Relaxed structures: P42/mnm ZnF2(110) on Pa-3 MgSe2(100)

2 cells of ZnF2(110) on 1 of MgSe2(100), with [001] along [010]; the film is strained by +2.8% and −2.7% in the plane and −0.6% along its normal. The learned potential PET-MAD placed the film on the substrate, for up to three pairs of terminations. DFT then relaxed up to 6 Å on each side of the interface, with the rest of the substrate held and the rest of the film rigid, and the same atoms of each slab alone.

The interface (48 F, 12 Mg, 24 Se and 24 Zn atoms), relaxed in r2SCAN+rVV10:
108
Lattice="6.4411 0 0 0 6.4411 0 0 0 51.2" pbc="T T F"
Se 5.731 0.814 6.662
Se 3.928 4.031 6.657
Mg 3.337 0.027 7.588
Mg 6.322 3.251 7.588
Se 2.534 2.607 7.979
Se 0.686 5.831 7.982
Se 5.732 2.509 10.012
Se 3.929 5.727 10.014
Mg 3.185 3.2 10.605
Mg 0.034 6.424 10.608
Se 2.534 0.686 11.333
Se 0.686 3.907 11.333
Se 5.755 0.686 13.181
Se 3.907 3.907 13.181
Mg 3.22 0 13.867
Mg 0 3.22 13.867
Se 2.534 2.534 14.553
Se 0.686 5.755 14.553
Se 5.755 2.534 16.402
Se 3.907 5.755 16.402
Mg 0 0 17.088
Mg 3.22 3.22 17.088
Se 2.534 0.686 17.774
Se 0.686 3.907 17.774
Se 5.743 0.695 19.621
Se 3.887 3.905 19.629
Mg 3.221 0.005 20.318
Mg 6.426 3.232 20.31
Se 2.514 2.534 21.005
Se 0.697 5.76 20.96
Se 5.674 2.562 22.813
Se 3.877 5.702 22.841
Mg 6.415 0.024 23.42
Mg 3.16 3.217 23.588
Se 2.546 0.641 24.226
Se 0.556 3.927 24.235
F 5.921 0.587 25.114
F 3.277 3.556 25.508
Zn 1.335 3.531 26.625
Zn 2.983 0.314 26.693
Zn 6.182 0.334 26.948
F 1.369 1.611 26.922
F 1.348 5.486 26.858
F 4.559 5.482 26.91
F 4.514 1.616 27.088
Zn 4.477 3.549 27.083
F 6.206 3.559 28.026
F 2.796 3.587 28.127
F 2.907 0.269 28.79
F 6.158 0.278 28.875
F 4.518 2.278 30.034
F 4.525 4.77 30.045
Zn 1.328 0.3 30.101
Zn 4.502 0.304 30.083
F 1.286 2.262 30.11
Zn 2.886 3.529 30.109
Zn 6.14 3.523 30.084
F 1.279 4.782 30.151
F 2.908 0.31 31.389
F 6.128 0.31 31.389
F 2.908 3.527 32.088
F 6.129 3.527 32.088
Zn 2.908 0.308 33.384
Zn 6.128 0.308 33.384
F 1.304 1.568 33.384
F 4.524 1.568 33.384
Zn 1.299 3.528 33.385
Zn 4.52 3.528 33.385
F 1.291 5.489 33.384
F 4.512 5.489 33.384
F 2.908 3.53 34.681
F 6.128 3.53 34.681
F 2.908 0.306 35.38
F 6.129 0.306 35.38
Zn 1.299 0.307 36.677
Zn 4.52 0.307 36.677
F 1.291 2.269 36.676
F 4.512 2.269 36.676
Zn 2.908 3.529 36.676
Zn 6.128 3.529 36.676
F 1.304 4.789 36.676
F 4.524 4.789 36.676
F 2.908 0.31 37.973
F 6.128 0.31 37.973
F 2.908 3.527 38.672
F 6.129 3.527 38.672
Zn 1.298 3.528 39.915
Zn 4.518 3.528 39.915
Zn 2.908 0.307 40.006
Zn 6.128 0.307 40.006
F 1.297 1.573 39.958
F 4.517 1.573 39.958
F 1.297 5.484 39.951
F 4.518 5.484 39.951
F 2.906 3.532 41.221
F 6.127 3.532 41.221
F 2.909 0.304 41.987
F 6.129 0.304 41.987
Zn 2.909 3.531 43.168
Zn 6.129 3.531 43.168
Zn 1.295 0.311 43.435
Zn 4.516 0.311 43.435
F 1.298 2.339 43.374
F 4.519 2.339 43.374
F 1.297 4.724 43.386
F 4.518 4.724 43.386
F 2.905 0.318 44.541
F 6.125 0.318 44.541

The strained slab of P42/mnm ZnF2(110) alone (48 F and 24 Zn atoms), relaxed in r2SCAN+rVV10:
72
Lattice="6.4411 0 0 0 6.4411 0 0 0 33.6" pbc="T T F"
F 2.876 3.521 7.299
F 6.096 3.521 7.299
Zn 1.266 3.538 8.396
Zn 4.486 3.538 8.396
F 1.265 5.565 8.435
F 4.485 5.565 8.435
F 1.265 1.514 8.474
F 4.485 1.514 8.474
Zn 2.875 0.316 8.671
Zn 6.096 0.316 8.671
F 2.874 3.551 9.845
F 6.094 3.551 9.845
F 2.873 0.302 10.608
F 6.094 0.302 10.608
Zn 2.873 3.535 11.823
Zn 6.093 3.535 11.823
Zn 1.262 0.312 11.918
Zn 4.483 0.312 11.918
F 1.262 2.266 11.863
F 4.483 2.266 11.863
F 1.262 4.8 11.878
F 4.483 4.8 11.878
F 2.872 0.314 13.157
F 6.093 0.314 13.157
F 2.873 3.531 13.856
F 6.093 3.531 13.856
Zn 2.872 0.313 15.153
Zn 6.093 0.313 15.153
F 1.268 1.573 15.152
F 4.489 1.573 15.152
Zn 1.264 3.533 15.153
Zn 4.484 3.533 15.153
F 1.256 5.494 15.153
F 4.476 5.494 15.153
F 2.872 3.535 16.449
F 6.093 3.535 16.449
F 2.873 0.311 17.148
F 6.093 0.311 17.148
Zn 1.264 0.312 18.445
Zn 4.484 0.312 18.445
F 1.256 2.273 18.445
F 4.476 2.273 18.445
Zn 2.872 3.533 18.445
Zn 6.093 3.533 18.445
F 1.268 4.793 18.444
F 4.489 4.793 18.444
F 2.872 0.314 19.741
F 6.093 0.314 19.741
F 2.873 3.531 20.44
F 6.093 3.531 20.44
F 1.261 1.578 21.727
F 4.482 1.578 21.727
Zn 1.262 3.533 21.684
Zn 4.483 3.533 21.684
F 1.262 5.488 21.72
F 4.482 5.488 21.72
Zn 2.872 0.312 21.775
Zn 6.093 0.312 21.775
F 2.871 3.537 22.989
F 6.091 3.537 22.989
F 2.873 0.309 23.755
F 6.094 0.309 23.755
Zn 2.873 3.536 24.936
Zn 6.094 3.536 24.936
F 1.263 2.344 25.143
F 4.483 2.344 25.143
Zn 1.26 0.316 25.204
Zn 4.48 0.316 25.204
F 1.262 4.729 25.154
F 4.482 4.729 25.154
F 2.869 0.323 26.309
F 6.09 0.323 26.309
